Relaxed point defects in MgF2 (Pbcn)

Each is one defect in a periodic cell, named by the atoms that it adds and removes. Nearby atoms may have rearranged, and its site needn't be the most stable one. Unless it was free, the lattice is the bulk crystal's, which may come from another functional.

One interstitial Mg atom (F128Mg65, charge +2), relaxed in r2SCAN:
193
Lattice="-9.1637 0 -10.0897 -9.1637 0 10.0897 -9.1637 11.1081 0" pbc="T T T"
Mg -9.153 0.875 -8.834
Mg -11.447 3.647 -8.845
Mg -13.742 6.423 -8.836
Mg -16.037 9.201 -8.829
F -10.381 2.157 -7.99
F -14.787 4.909 -8.005
F -14.984 7.688 -7.983
F -19.384 10.494 -7.979
F -8.118 0.64 -7.153
F -17.085 8.981 -7.151
F -12.486 3.41 -7.147
F -12.687 6.187 -7.107
Mg -11.444 1.864 -6.364
Mg -13.77 4.635 -6.363
Mg -16.076 7.474 -6.338
Mg -18.34 10.242 -6.316
F -10.208 0.653 -5.453
F -14.835 6.143 -5.528
F -19.564 8.966 -5.466
F -5.654 0.623 -5.449
F -14.962 3.406 -5.439
F -10.425 3.428 -5.442
F -14.956 8.914 -5.429
F -10.26 6.233 -5.307
F -12.522 2.05 -4.686
F -17.276 10.458 -4.653
F -7.934 2.131 -4.631
F -17.264 4.903 -4.628
F -12.648 4.874 -4.562
F -12.518 7.535 -4.591
F -17.051 7.66 -4.612
F -21.867 10.445 -4.626
Mg -13.773 0.822 -3.787
Mg -9.136 0.821 -3.782
Mg -4.59 0.871 -3.785
Mg -11.454 3.35 -3.785
Mg -16.074 3.593 -3.788
Mg -6.835 3.593 -3.781
Mg -11.455 6.145 -3.784
Mg -18.338 6.407 -3.781
Mg -14.13 6.453 -3.805
Mg -8.781 6.452 -3.764
Mg -20.618 9.18 -3.785
Mg -16.074 9.23 -3.771
Mg -11.454 9.333 -3.784
F -10.259 4.877 -3.006
F -10.391 7.536 -2.977
F -14.977 2.129 -2.939
F -10.385 2.052 -2.883
F -5.825 2.116 -2.924
F -19.369 4.898 -2.937
F -14.817 4.887 -2.934
F -19.571 7.673 -2.937
F -15.032 7.767 -2.865
F -19.37 10.446 -2.941
F -23.961 10.459 -2.915
F -14.791 10.46 -2.941
F -12.651 6.232 -2.262
F -8.106 0.623 -2.104
F -3.511 0.605 -2.128
F -12.702 0.654 -2.116
F -17.085 3.401 -2.103
F -12.486 3.426 -2.129
F -7.946 3.407 -2.129
F -17.259 6.186 -2.106
F -12.461 8.943 -2.137
F -21.674 8.966 -2.104
F -17.114 8.975 -2.096
F -8.072 6.142 -2.042
Mg -16.036 1.892 -1.259
Mg -6.879 1.895 -1.252
Mg -18.325 4.677 -1.26
Mg -20.62 7.451 -1.262
Mg -22.898 10.242 -1.254
Mg -18.339 10.24 -1.252
Mg -13.755 10.241 -1.263
Mg -11.466 1.864 -1.205
Mg -13.771 4.632 -1.247
Mg -9.138 4.636 -1.205
Mg -16.089 7.484 -1.212
Mg -11.449 7.536 -1.144
F -14.745 6.212 -0.484
F -10.221 6.188 -0.463
F -14.792 0.639 -0.415
F -10.222 0.622 -0.389
F -5.627 0.64 -0.421
F -1.033 0.64 -0.422
F -19.562 3.415 -0.415
F -14.992 3.403 -0.413
F -10.424 3.411 -0.423
F -5.84 3.419 -0.425
F -19.37 6.188 -0.408
F -5.622 6.193 -0.411
F -24.153 8.983 -0.417
F -19.57 8.965 -0.423
F -14.994 8.979 -0.413
F -10.389 8.99 -0.402
F -17.082 2.133 0.41
F -7.935 2.141 0.413
F -3.332 2.131 0.415
F -12.53 2.158 0.421
F -21.854 4.916 0.423
F -17.274 4.913 0.434
F -12.678 4.932 0.368
F -8.121 4.911 0.437
F -21.663 7.696 0.431
F -17.091 7.69 0.45
F -12.52 7.71 0.435
F -7.927 7.69 0.413
F -26.431 10.467 0.422
F -21.855 10.492 0.41
F -17.282 10.473 0.419
F -12.692 10.459 0.396
Mg -4.582 0.866 1.247
Mg -20.615 9.233 1.225
Mg -13.756 0.874 1.265
Mg -9.162 0.867 1.274
Mg -16.036 3.626 1.26
Mg -11.464 3.647 1.275
Mg -6.873 3.635 1.261
Mg -18.325 6.414 1.264
Mg -13.749 6.413 1.256
Mg -9.167 6.424 1.267
Mg -16.036 9.227 1.26
Mg -11.458 9.233 1.297
F -14.99 2.132 2.112
F -10.413 2.132 2.105
F -5.812 2.14 2.107
F -14.8 4.914 2.087
F -10.221 4.917 2.097
F -19.554 7.71 2.085
F -14.981 7.691 2.071
F -10.411 7.696 2.091
F -23.97 10.466 2.102
F -19.38 10.459 2.125
F -14.79 10.473 2.103
F -19.397 4.933 2.151
F -12.71 0.637 2.941
F -8.118 0.64 2.942
F -3.523 0.621 2.909
F -17.08 3.405 2.934
F -12.51 3.415 2.936
F -7.906 3.419 2.946
F -12.702 6.188 2.927
F -8.126 6.194 2.933
F -21.683 8.99 2.924
F -17.079 8.979 2.933
F -12.503 8.965 2.945
F -17.331 6.215 3.005
Mg -20.624 7.536 3.666
Mg -15.985 7.485 3.733
Mg -16.037 1.893 3.781
Mg -11.458 1.9 3.784
Mg -6.866 1.895 3.773
Mg -18.303 4.633 3.766
Mg -13.748 4.678 3.78
Mg -9.169 4.675 3.782
Mg -11.454 7.45 3.783
Mg -18.318 10.24 3.784
Mg -13.734 10.24 3.774
Mg -22.951 10.251 3.766
F -10.234 0.604 4.649
F -5.638 0.624 4.625
F -14.986 3.401 4.625
F -10.403 3.403 4.628
F -14.811 6.189 4.624
F -10.207 6.187 4.626
F -14.959 8.974 4.618
F -19.612 8.943 4.659
F -7.922 2.115 5.444
F -17.043 7.768 5.387
F -21.896 10.441 5.438
F -12.505 2.117 5.461
F -17.256 4.886 5.453
F -12.704 4.898 5.458
F -12.502 7.674 5.458
F -17.282 10.461 5.461
Mg -9.155 0.871 6.306
Mg -11.454 3.635 6.305
Mg -13.736 6.409 6.301
Mg -15.999 9.231 6.293
F -14.812 4.907 7.148
F -15.023 7.662 7.133
F -10.401 2.119 7.151
F -19.339 10.44 7.174
F -8.089 0.621 7.97
F -12.506 3.404 7.982
F -12.705 6.189 7.985
F -17.115 8.917 7.952
Mg -11.45 1.901 8.826
Mg -13.743 4.676 8.828
Mg -18.285 10.252 8.845
Mg -15.998 7.475 8.859
